Relaxed structures from a DFT study of these cases:
- an O vacancy with added N near the interface of amorphous HfO2 on amorphous InGa3Zn2O8
- an O vacancy near the interface of amorphous HfO2 on amorphous InGa3Zn2O8

They can include metastable forms and reference structures, such as a clean host or a free molecule. Learned potentials proposed many of the starting structures, and made any amorphous part.

A periodic cell (Ga30Hf40In10NO159Zn20, charge +1), relaxed in r2SCAN:
260
Lattice="11 0 0 0 11 0 0 0 25.96" pbc="T T T"
N 8.381 1.305 0.061
O 0.828 1.264 0.398
O 5.926 8.711 0.428
Ga 1.697 9.345 0.509
O 8.17 10.944 0.624
O 0.127 8.272 0.728
O 4.057 10.834 0.657
Zn 7.212 2.78 0.758
O 4.401 5.687 0.775
O 9.739 6.091 0.877
O 3.208 8.292 0.909
In 9.992 2.399 1.131
Zn 4.848 1.381 1.489
O 1.6 5.707 1.454
O 7.071 5.726 1.657
Zn 6.851 7.679 1.846
In 9.831 9.921 1.825
Ga 0.208 6.792 2.029
Ga 4.484 9.52 1.987
O 1.143 10.269 2.013
Zn 5.449 4.689 2.139
O 5.941 2.783 2.199
Ga 1.322 1.181 2.259
O 3.139 1.702 2.432
O 8.629 3.515 2.372
O 8.566 8.349 2.354
O 10.03 0.859 2.531
O 0.718 3.016 2.466
Ga 8.753 5.377 2.493
In 3.169 6.653 2.539
O 5.079 7.808 2.863
O 5.625 10.905 2.866
O 1.388 7.708 3.147
O 10.448 5.654 3.351
Zn 2.944 3.239 3.51
O 4.07 4.878 3.525
Zn 7.41 2.651 3.629
O 3.362 9.73 3.567
Ga 1.42 9.486 3.792
Ga 0.262 4.091 3.883
Zn 3.829 0.533 3.955
O 10.294 9.601 4.078
O 1.262 0.63 4.215
O 8.064 6.083 4.168
Ga 6.647 10.615 4.331
In 8.878 8.031 4.449
In 10.125 0.767 4.59
Ga 5.239 7.861 4.719
O 7.958 0.936 4.793
O 1.844 4.301 4.826
O 6.894 8.867 4.754
O 3.317 6.97 4.92
O 10.238 2.982 4.991
O 6.555 3.541 5.066
O 3.61 1.999 5.187
Ga 3.425 5.179 5.336
Ga 7.141 5.199 5.47
O 5.747 6.372 5.685
O 1.542 9.286 5.676
O 5.771 0.247 5.867
In 1.866 1.225 6.129
Zn 5.014 2.903 6.149
Ga 2.689 8.051 6.257
O 9.613 7.883 6.409
O 4.515 8.648 6.431
O 10.777 0.324 6.612
Ga 7.375 1.076 6.67
Zn 10.891 9.293 6.682
Ga 10.415 3.418 6.761
O 4.053 4.496 6.922
Ga 4.748 10.355 7.104
O 7.879 5.191 7.193
O 10.489 5.143 7.322
O 3.047 0.014 7.415
O 0.996 2.654 7.358
Zn 5.644 7.171 7.411
O 6.264 2.287 7.527
O 9.03 2.327 7.49
Ga 9.084 6.591 7.598
O 8.266 10.748 7.698
O 2.016 7.346 7.788
Ga 9.831 0.683 8.191
O 7.37 7.617 8.24
Zn 0.888 5.831 8.351
In 7.657 3.601 8.61
O 0.407 9.753 8.645
O 5.788 10.412 8.586
Ga 7.434 9.408 8.828
Ga 4.187 4.64 8.854
O 4.543 6.616 8.918
Ga 2.182 10.3 8.905
Zn 1.739 2.654 9.051
Zn 5.449 1.505 9.165
O 3.753 2.833 9.173
O 10.18 6.898 9.201
Ga 2.847 7.351 9.504
O 6.021 4.592 9.631
O 3.462 9.147 9.565
O 2.36 5.424 9.655
O 1.934 0.749 9.965
O 9.879 1.012 10.011
O 7.166 2.04 10.034
Ga 10.711 8.673 10.002
O 8.934 9.339 10.092
In 6.329 6.64 10.197
O 8.853 4.167 10.389
O 6.418 8.839 10.477
O 1.325 7.82 10.627
Ga 9.548 5.868 10.672
Ga 4.848 9.868 10.674
O 4.847 0.686 10.79
O 1.121 3.115 10.79
Ga 8.283 0.95 11.001
Zn 0.456 0.448 11.117
In 3.307 1.967 11.209
O 8.154 6.872 11.194
Zn 7.179 3.505 11.462
Ga 1.846 4.76 11.469
O 3.566 3.995 11.714
O 10.956 5.31 11.703
Ga 7.954 8.826 11.669
O 5.066 6.671 11.867
O 0.065 9.602 11.864
In 10.227 3.169 12.028
O 7.716 10.695 12.209
O 4.475 9.334 12.374
O 8.309 2.142 12.476
Ga 4.749 5.048 12.545
Ga 1.131 8.044 12.506
O 10.936 1.301 12.791
O 2.12 6.321 12.837
O 2.773 0.925 12.921
O 6.307 4.178 12.969
Zn 5.689 8.055 13.165
O 1.296 3.729 13.314
O 10.594 7.394 13.426
O 7.585 8.271 13.368
Zn 10.375 10.438 13.462
Zn 3.452 10.226 13.613
O 9.718 4.205 13.861
Hf 0.27 5.513 13.892
Hf 7.425 0.838 14.074
Hf 1.512 1.927 14.086
O 2.098 8.621 14.075
O 4.372 5.24 14.407
Zn 8.93 7.455 14.477
O 5.721 2.065 14.699
Hf 3.211 6.916 14.698
O 8.947 10.711 14.732
Hf 5.877 4.054 15.025
O 4.947 7.947 14.958
O 0.599 10.913 15.052
O 6.138 10.638 15.213
O 8.431 2.16 15.356
O 1.725 5.633 15.366
O 2.965 2.368 15.499
O 3.35 10.548 15.513
O 7.459 5.07 15.648
O 0.266 2.364 15.677
O 10.172 5.921 15.673
Hf 9.274 4.043 15.889
Hf 9.95 0.902 16.095
Hf 4.618 0.991 16.087
O 8.018 7.9 16.111
Hf 1.609 9.501 16.128
Hf 6.218 8.885 16.358
O 2.73 7.665 16.592
O 0.055 8.139 16.661
O 5.501 4.041 17.04
Hf 1.861 3.009 17.143
Hf 0.787 6.245 17.066
O 0.05 4.134 17.17
O 6.005 1.248 17.548
O 5.563 7.22 17.537
O 10.229 10.43 17.465
Hf 9.209 8.575 17.642
O 8.539 4.354 17.823
Hf 6.904 5.642 17.775
O 5.008 9.749 17.849
O 7.578 9.786 17.772
O 3.568 1.911 17.874
O 9.579 1.894 17.881
O 2.247 10.059 17.888
O 2.295 4.838 18.002
Hf 3.765 8.109 18.404
O 1.116 1.709 18.485
O 8.298 6.958 18.65
Hf 5.361 2.864 18.761
O 10.855 5.814 18.898
Hf 10.126 3.709 18.982
O 1.742 7.534 18.985
Hf 6.497 10.968 19.13
Hf 10.178 0.456 19.228
Hf 2.767 0.497 19.278
O 6.237 4.775 19.474
O 10.223 8.53 19.484
O 3.933 6.464 19.647
O 7.029 2.169 19.717
O 4.731 0.939 19.95
Hf 1.875 5.626 19.892
O 3.351 9.425 20.08
O 8.431 10.835 20.052
O 0.872 10.793 20.169
O 0.855 3.887 20.285
Hf 9.539 6.693 20.276
O 9.971 2.11 20.448
O 4.272 3.443 20.391
O 9.072 4.686 20.514
Hf 1.095 8.79 20.491
O 6.214 9.676 20.745
O 2.454 1.585 21.097
Hf 7.63 3.377 21.228
Hf 4.819 5.312 21.152
O 0.437 6.819 21.267
Hf 0.665 2.289 21.54
O 8.278 7.66 21.529
O 2.741 5.575 21.712
Hf 4.49 9.04 21.848
Hf 8.12 9.731 21.765
O 10.272 9.589 21.945
Hf 4.3 1.971 21.951
O 6.743 5.002 22.044
O 5.302 7.144 22.022
O 2.372 8.43 22.12
O 6.326 2.117 22.354
O 4.39 10.92 22.5
O 8.778 2.89 22.859
O 4.354 3.929 22.852
Hf 7.138 6.82 23.05
O 0.65 3.472 23.134
Hf 1.707 6.736 23.05
O 0.464 0.969 23.226
O 6.855 8.883 23.239
O 8.282 0.037 23.349
O 9.081 5.989 23.539
Hf 10.914 10.071 23.733
O 3.283 1.627 23.947
O 0.438 8.131 23.915
Hf 9.844 4.209 23.993
Hf 7.363 1.775 24.116
O 4.256 8.84 24.06
O 3.125 6.27 24.424
O 0.41 5.77 24.537
O 5.83 5.974 24.57
Hf 4.017 10.802 24.558
O 6.061 0.202 24.746
Hf 1.434 2.078 24.682
Hf 4.436 4.325 24.757
O 1.852 10.246 24.858
O 9.501 9.393 24.989
Hf 9.961 7.309 25.137
O 7.893 7.466 25.11
Hf 7.388 9.636 25.086
O 5.777 2.944 25.215
O 8.276 3.832 25.259
O 2.623 3.671 25.421
Hf 4.479 7.372 25.458
O 10.96 3.516 25.596
Zn 7.447 5.547 25.729
Ga 1.312 4.849 25.891

A periodic cell (Ga30Hf40In10NO159Zn20, net moment 1 μB), relaxed in r2SCAN:
260
Lattice="11 0 0 0 11 0 0 0 25.96" pbc="T T T"
N 7.921 0.931 0.024
O 6.373 8.577 0.189
O 1.025 1.271 0.26
Ga 1.796 9.298 0.546
O 4.284 0.012 0.603
Ga 0.803 4.452 0.705
O 4.53 5.775 0.75
O 0.595 7.931 0.754
O 3.472 8.467 0.933
Zn 4.561 1.979 0.985
In 9.221 2.549 0.962
O 10.298 5.693 0.992
Zn 6.853 0.714 1.623
O 7.192 5.913 1.73
O 1.881 5.533 1.836
In 9.825 9.868 1.884
O 1.025 10.289 1.911
Zn 7.132 8.015 1.953
Ga 1.134 1.324 2.099
O 6.105 2.669 2.109
Zn 5.705 4.633 2.106
Ga 4.398 9.786 2.1
O 3.049 1.997 2.228
O 10.017 1.024 2.254
O 0.647 3.264 2.275
Ga 0.491 6.786 2.29
O 9.151 7.742 2.317
O 7.786 10.084 2.424
In 3.443 6.796 2.543
O 8.761 3.704 2.61
Ga 8.881 5.591 2.595
Zn 2.771 3.78 2.875
O 5.22 8.097 2.909
O 5.564 0.092 2.965
O 1.647 7.88 3.195
O 4.295 4.942 3.448
O 3.272 10.112 3.513
Zn 7.388 2.796 3.635
O 10.574 5.809 3.603
Zn 3.919 0.973 3.74
Ga 1.444 9.676 3.755
Ga 0.271 4.142 3.923
O 10.329 9.696 4.04
O 1.182 0.815 4.052
Ga 6.915 10.517 4.144
O 8.143 6.084 4.31
In 10.109 0.877 4.475
In 9.085 7.972 4.498
O 1.968 4.275 4.658
O 8.031 1.009 4.761
Ga 5.454 7.886 4.758
O 7.113 8.809 4.815
O 3.41 6.927 4.887
O 10.322 3.01 5.008
O 6.557 3.572 5.125
Ga 3.536 5.111 5.244
O 3.673 1.941 5.318
Ga 7.189 5.198 5.56
O 1.612 9.386 5.636
O 5.922 0.137 5.745
O 5.797 6.374 5.732
In 1.889 1.226 6.052
Ga 2.732 8.068 6.139
Zn 5.037 2.893 6.199
O 4.562 8.675 6.352
O 9.759 7.923 6.459
O 10.823 0.384 6.553
Ga 7.374 0.992 6.6
Zn 10.99 9.374 6.705
Ga 10.498 3.447 6.789
O 4.082 4.512 6.904
Ga 4.788 10.41 6.975
O 10.568 5.202 7.245
O 1.095 2.691 7.326
O 7.946 5.198 7.266
O 3.091 0.025 7.398
Zn 5.649 7.239 7.423
O 6.341 2.236 7.509
O 9.146 2.397 7.554
Ga 9.139 6.622 7.602
O 2.069 7.429 7.726
O 8.343 10.776 7.688
Ga 9.892 0.733 8.169
O 7.41 7.651 8.206
Zn 0.951 5.894 8.275
O 5.824 10.422 8.484
In 7.692 3.573 8.625
O 0.456 9.816 8.654
Ga 4.222 4.651 8.821
Ga 7.458 9.44 8.789
O 4.566 6.641 8.911
Ga 2.255 10.335 8.896
Zn 1.796 2.655 9.034
Zn 5.501 1.447 9.127
O 3.807 2.84 9.163
O 10.216 6.911 9.198
Ga 2.87 7.385 9.463
O 6.043 4.604 9.6
O 2.381 5.455 9.607
O 3.494 9.166 9.606
O 1.989 0.772 9.979
O 9.914 1.022 10.019
Ga 10.736 8.709 9.987
O 7.181 2.035 10.05
O 8.949 9.357 10.078
In 6.356 6.646 10.17
O 8.868 4.163 10.424
O 6.432 8.854 10.443
O 1.348 7.839 10.598
Ga 9.569 5.872 10.653
Ga 4.867 9.854 10.726
O 4.886 0.669 10.767
O 1.128 3.143 10.76
Ga 8.308 0.929 10.99
Zn 0.498 0.465 11.117
In 3.377 1.985 11.193
O 8.173 6.879 11.162
Ga 1.851 4.798 11.417
Zn 7.204 3.48 11.503
Ga 7.962 8.819 11.646
O 3.56 4.028 11.673
O 10.982 5.337 11.682
O 0.086 9.621 11.832
O 5.122 6.691 11.865
In 10.26 3.146 11.986
O 7.698 10.684 12.193
O 4.538 9.361 12.439
O 8.344 2.107 12.477
Ga 4.752 5.07 12.51
Ga 1.147 8.06 12.482
O 0.009 1.306 12.816
O 2.118 6.342 12.816
O 2.861 0.968 12.937
O 6.235 4.101 12.971
Zn 5.726 8.042 13.216
O 1.315 3.76 13.322
O 7.62 8.26 13.349
O 10.605 7.436 13.405
Zn 10.375 10.419 13.444
Zn 3.464 10.234 13.655
O 9.722 4.194 13.791
Hf 0.244 5.54 13.855
Hf 7.414 0.811 14.065
Hf 1.592 1.985 14.074
O 2.117 8.634 14.058
O 4.289 5.249 14.353
Zn 8.94 7.507 14.524
O 5.732 2.017 14.699
Hf 3.175 6.93 14.698
O 8.915 10.682 14.71
Hf 5.703 4.008 15.038
O 4.922 7.938 14.981
O 0.498 10.743 15.052
O 8.481 2.141 15.311
O 6.123 10.615 15.284
O 1.652 5.682 15.355
O 3.062 2.483 15.493
O 3.291 10.597 15.547
O 7.288 5.068 15.578
O 10.055 5.967 15.596
O 0.45 2.147 15.752
Hf 9.098 4.114 15.77
Hf 9.943 0.843 16.082
Hf 4.604 0.997 16.111
O 7.946 7.918 16.136
Hf 1.56 9.451 16.15
Hf 6.152 8.861 16.437
O 2.696 7.666 16.604
O 10.987 8.106 16.715
O 5.395 3.916 17.035
O 10.937 4.106 17.017
Hf 1.823 2.985 17.145
Hf 0.674 6.201 17.068
O 10.082 10.379 17.49
O 5.928 1.194 17.632
O 5.461 7.166 17.561
O 8.416 4.255 17.69
Hf 9.12 8.483 17.741
Hf 6.816 5.599 17.811
O 9.502 1.824 17.866
O 3.47 1.864 17.894
O 7.467 9.676 17.93
O 2.133 10.087 17.899
O 2.158 4.821 18.011
O 4.925 9.691 17.956
Hf 3.665 8.059 18.442
O 1.009 1.782 18.563
O 8.223 6.825 18.659
Hf 5.247 2.827 18.822
Hf 10.032 3.632 18.86
O 10.733 5.751 18.888
O 1.633 7.501 18.992
Hf 10.058 0.415 19.232
Hf 6.375 10.919 19.228
Hf 2.64 0.491 19.316
O 6.05 4.743 19.434
O 10.108 8.43 19.555
O 3.803 6.432 19.691
O 6.883 2.075 19.825
Hf 1.749 5.614 19.93
O 4.588 0.919 20.002
O 3.229 9.391 20.111
O 8.351 10.791 20.112
O 8.813 4.506 20.214
O 0.751 10.775 20.165
O 0.689 3.893 20.307
O 4.135 3.439 20.445
Hf 9.454 6.467 20.423
O 9.793 2.077 20.467
Hf 0.958 8.759 20.532
O 6.133 9.732 20.959
O 2.308 1.609 21.127
Hf 4.685 5.309 21.208
Hf 7.61 3.26 21.276
O 0.381 6.784 21.275
O 8.039 7.644 21.288
Hf 0.494 2.292 21.517
Hf 8.132 9.58 21.746
O 2.607 5.589 21.776
Hf 4.348 9.025 21.875
O 10.303 9.46 21.927
Hf 4.132 2.005 22.006
O 6.583 4.865 22.001
O 5.282 7.159 22.017
O 2.25 8.435 22.197
O 9.077 5.635 22.422
O 6.148 2.158 22.49
O 4.164 10.943 22.517
O 4.179 4.002 22.946
Hf 7.233 6.613 22.914
O 8.566 2.844 23.018
O 0.347 3.494 23.085
Hf 1.58 6.742 23.127
O 0.418 0.917 23.224
O 8.688 10.704 23.441
O 7.22 8.646 23.462
Hf 10.671 10.128 23.746
Hf 9.641 4.411 23.939
O 3.146 1.719 23.975
O 0.222 8.18 23.993
O 4.391 8.935 24.046
Hf 6.947 2.215 24.352
O 0.203 5.765 24.421
O 3.133 6.463 24.438
O 5.835 6.008 24.511
O 6.048 0.334 24.568
Hf 1.266 2.241 24.619
Hf 3.806 10.841 24.553
O 8.494 6.38 24.717
Hf 4.048 4.561 24.829
O 1.905 10.108 24.872
Hf 7.482 9.932 25.005
O 8.062 3.758 25.311
O 5.336 3.033 25.379
Hf 10.19 7.244 25.439
Hf 4.718 7.5 25.416
O 2.273 3.875 25.532
O 10.626 3.356 25.578
O 9.462 9.381 25.637
Zn 7.187 5.413 25.855

A periodic cell (Ga30Hf40In10NO159Zn20, charge +4, net moment 1 μB), relaxed in r2SCAN:
260
Lattice="11 0 0 0 11 0 0 0 25.96" pbc="T T T"
N 8.14 1.182 0.255
O 5.922 8.7 0.444
O 1.008 1.356 0.5
Ga 1.728 9.275 0.474
O 4.099 10.826 0.639
O 4.399 5.595 0.671
O 0.242 8.118 0.711
O 7.737 0.144 0.799
Zn 7.316 3.106 0.8
O 9.696 6.065 0.923
O 3.246 8.262 0.947
Zn 4.964 1.353 1.447
In 10.281 2.499 1.364
O 1.667 5.643 1.481
O 7.064 5.662 1.607
In 9.961 9.786 1.802
Zn 6.862 7.64 1.866
Ga 0.25 6.69 2.045
Ga 4.509 9.512 1.988
O 1.161 10.23 1.965
Zn 5.407 4.671 2.133
O 6.034 2.775 2.16
Ga 1.604 1.103 2.264
O 8.674 3.483 2.34
O 9.776 0.778 2.414
O 8.571 8.329 2.35
O 3.331 1.705 2.491
Ga 8.759 5.364 2.499
In 3.166 6.669 2.624
O 0.875 2.928 2.678
O 5.106 7.778 2.872
O 5.683 10.866 2.888
O 1.368 7.676 3.184
O 10.475 5.576 3.362
O 4.091 4.879 3.536
O 3.376 9.739 3.541
Zn 7.426 2.585 3.633
Zn 2.978 3.216 3.61
Ga 1.445 9.466 3.792
Zn 3.985 0.502 4.012
Ga 0.345 4.102 4.021
O 10.34 9.562 4.031
O 1.268 0.564 4.147
O 8.054 6.048 4.144
In 8.913 7.993 4.438
Ga 6.712 10.569 4.355
In 10.14 0.74 4.488
Ga 5.284 7.835 4.732
O 7.991 0.914 4.793
O 6.939 8.82 4.774
O 1.918 4.342 4.929
O 3.352 6.988 4.925
O 10.259 2.944 5.001
O 6.566 3.478 5.074
O 3.595 1.94 5.234
Ga 3.529 5.206 5.384
Ga 7.15 5.144 5.462
O 5.735 6.305 5.673
O 1.595 9.317 5.685
O 5.81 0.222 5.876
In 1.848 1.083 6.116
Zn 5.006 2.854 6.181
Ga 2.731 8.068 6.271
O 9.667 7.82 6.378
O 4.569 8.629 6.447
O 10.748 0.265 6.536
Ga 7.431 1.087 6.675
Zn 10.913 9.251 6.656
Ga 10.429 3.337 6.786
O 4.109 4.47 6.963
Ga 4.788 10.341 7.12
O 7.895 5.158 7.178
O 10.511 5.069 7.33
O 0.984 2.517 7.371
Zn 5.679 7.116 7.409
O 3.081 10.975 7.438
O 9.015 2.265 7.483
O 6.271 2.257 7.552
Ga 9.118 6.545 7.58
O 8.272 10.709 7.688
O 2.042 7.339 7.782
Ga 9.868 0.608 8.17
O 7.4 7.588 8.217
Zn 0.924 5.798 8.313
In 7.682 3.586 8.615
O 0.417 9.766 8.622
O 5.786 10.417 8.645
Ga 7.478 9.374 8.808
Ga 4.215 4.618 8.889
O 4.579 6.596 8.928
Ga 2.205 10.271 8.923
Zn 1.773 2.594 9.038
Zn 5.46 1.522 9.186
O 3.805 2.784 9.192
O 10.208 6.868 9.175
Ga 2.873 7.322 9.498
O 2.392 5.398 9.634
O 3.485 9.119 9.588
O 6.052 4.574 9.665
O 1.977 0.713 9.992
O 9.894 0.998 9.986
O 7.163 2.022 10.043
Ga 10.741 8.648 9.971
O 8.974 9.313 10.056
In 6.363 6.626 10.199
O 8.872 4.144 10.383
O 6.47 8.811 10.46
O 1.344 7.807 10.607
Ga 4.921 9.868 10.574
Ga 9.58 5.846 10.65
O 4.889 0.693 10.821
O 1.193 3.086 10.784
Ga 8.312 0.939 10.991
Zn 0.462 0.429 11.101
In 3.305 1.976 11.239
O 8.192 6.858 11.193
Zn 7.186 3.513 11.473
Ga 1.872 4.752 11.459
Ga 8.019 8.817 11.638
O 3.613 4.024 11.682
O 10.982 5.281 11.682
O 0.066 9.59 11.847
O 5.066 6.736 11.866
In 10.249 3.16 12.021
O 7.779 10.667 12.199
O 4.626 9.471 12.365
O 8.308 2.136 12.462
Ga 4.759 5.093 12.544
Ga 1.133 8.044 12.486
O 10.953 1.299 12.772
O 2.134 6.321 12.828
O 2.813 0.919 12.944
O 6.324 4.234 12.967
Zn 5.726 8.085 13.136
O 1.319 3.723 13.301
O 7.613 8.241 13.335
O 10.606 7.382 13.398
Zn 10.37 10.439 13.444
Zn 3.461 10.212 13.611
O 9.733 4.196 13.855
Hf 0.282 5.505 13.876
O 2.134 8.643 14.024
Hf 7.428 0.851 14.065
Hf 1.522 1.921 14.084
O 4.368 5.261 14.399
Zn 8.969 7.443 14.495
O 5.728 2.086 14.675
Hf 3.205 6.925 14.687
O 8.947 10.723 14.724
O 4.945 7.983 14.905
Hf 5.866 4.068 15.015
O 0.594 10.915 15.033
O 6.13 10.655 15.205
O 8.431 2.18 15.339
O 1.718 5.648 15.365
O 2.981 2.401 15.48
O 3.352 10.557 15.517
O 10.149 5.955 15.644
O 0.3 2.358 15.686
O 7.44 5.095 15.654
Hf 9.246 4.076 15.874
Hf 9.948 0.924 16.078
Hf 4.602 1.028 16.057
O 8 7.961 16.071
Hf 1.608 9.523 16.119
Hf 6.193 8.907 16.351
O 2.726 7.693 16.577
O 0.043 8.167 16.644
O 5.486 4.046 17.038
Hf 1.849 3.046 17.119
O 0.028 4.171 17.135
Hf 0.77 6.272 17.054
O 5.536 7.212 17.505
O 10.193 10.462 17.459
O 5.951 1.26 17.552
Hf 9.184 8.615 17.603
O 8.526 4.373 17.828
Hf 6.87 5.631 17.772
O 7.544 9.808 17.772
O 3.525 1.932 17.861
O 9.556 1.922 17.863
O 4.984 9.731 17.877
O 2.179 10.108 17.891
O 2.266 4.861 18.008
Hf 3.756 8.087 18.393
O 1.077 1.799 18.51
O 8.274 6.988 18.608
Hf 5.306 2.88 18.765
O 10.848 5.829 18.896
Hf 10.132 3.726 18.953
O 1.724 7.536 18.966
Hf 6.428 10.966 19.114
Hf 10.104 0.484 19.219
Hf 2.696 0.552 19.256
O 6.212 4.768 19.488
O 10.195 8.575 19.468
O 6.966 2.173 19.73
O 3.908 6.456 19.651
Hf 1.854 5.634 19.901
O 4.658 0.963 19.959
O 3.293 9.416 20.07
O 8.363 10.86 20.054
Hf 9.504 6.726 20.211
O 0.805 10.838 20.16
O 0.82 3.915 20.325
O 9.898 2.148 20.439
O 4.19 3.474 20.388
Hf 1.085 8.84 20.428
O 9.054 4.718 20.496
O 6.156 9.691 20.752
O 2.385 1.596 21.119
Hf 7.644 3.403 21.168
Hf 4.785 5.321 21.165
O 0.383 6.889 21.25
Hf 0.594 2.303 21.545
O 8.261 7.689 21.509
Hf 8.085 9.74 21.741
O 2.693 5.682 21.767
Hf 4.435 9.059 21.818
Hf 4.213 1.978 21.93
O 6.728 5.004 22.03
O 5.281 7.168 22.002
O 10.158 9.698 21.97
O 2.28 8.526 22.144
O 6.29 2.099 22.355
O 4.318 10.927 22.495
O 8.737 2.861 22.84
O 4.35 3.95 22.853
Hf 7.117 6.814 22.994
Hf 1.558 6.872 22.989
O 0.615 3.517 23.115
O 6.846 8.905 23.229
O 0.4 1.006 23.294
O 8.417 10.978 23.524
O 8.988 5.964 23.626
Hf 10.659 10.204 23.79
O 3.244 1.658 23.946
O 0.168 8.215 23.884
Hf 7.234 1.835 24.042
Hf 9.832 4.179 23.989
O 4.248 8.826 24.061
O 5.784 5.981 24.512
Hf 3.92 10.806 24.54
O 0.333 5.786 24.564
O 2.894 6.414 24.571
O 6.038 0.189 24.657
Hf 1.396 2.176 24.712
Hf 4.488 4.256 24.775
O 1.804 10.219 24.861
Hf 7.334 9.614 25.034
O 7.859 7.527 25.082
O 5.735 2.819 25.238
O 8.113 3.783 25.152
Hf 9.912 7.304 25.206
O 2.597 3.757 25.343
O 9.45 9.545 25.45
O 10.757 3.323 25.526
Hf 4.5 7.392 25.464
Ga 1.744 5.327 25.687
Zn 7.427 5.603 25.656
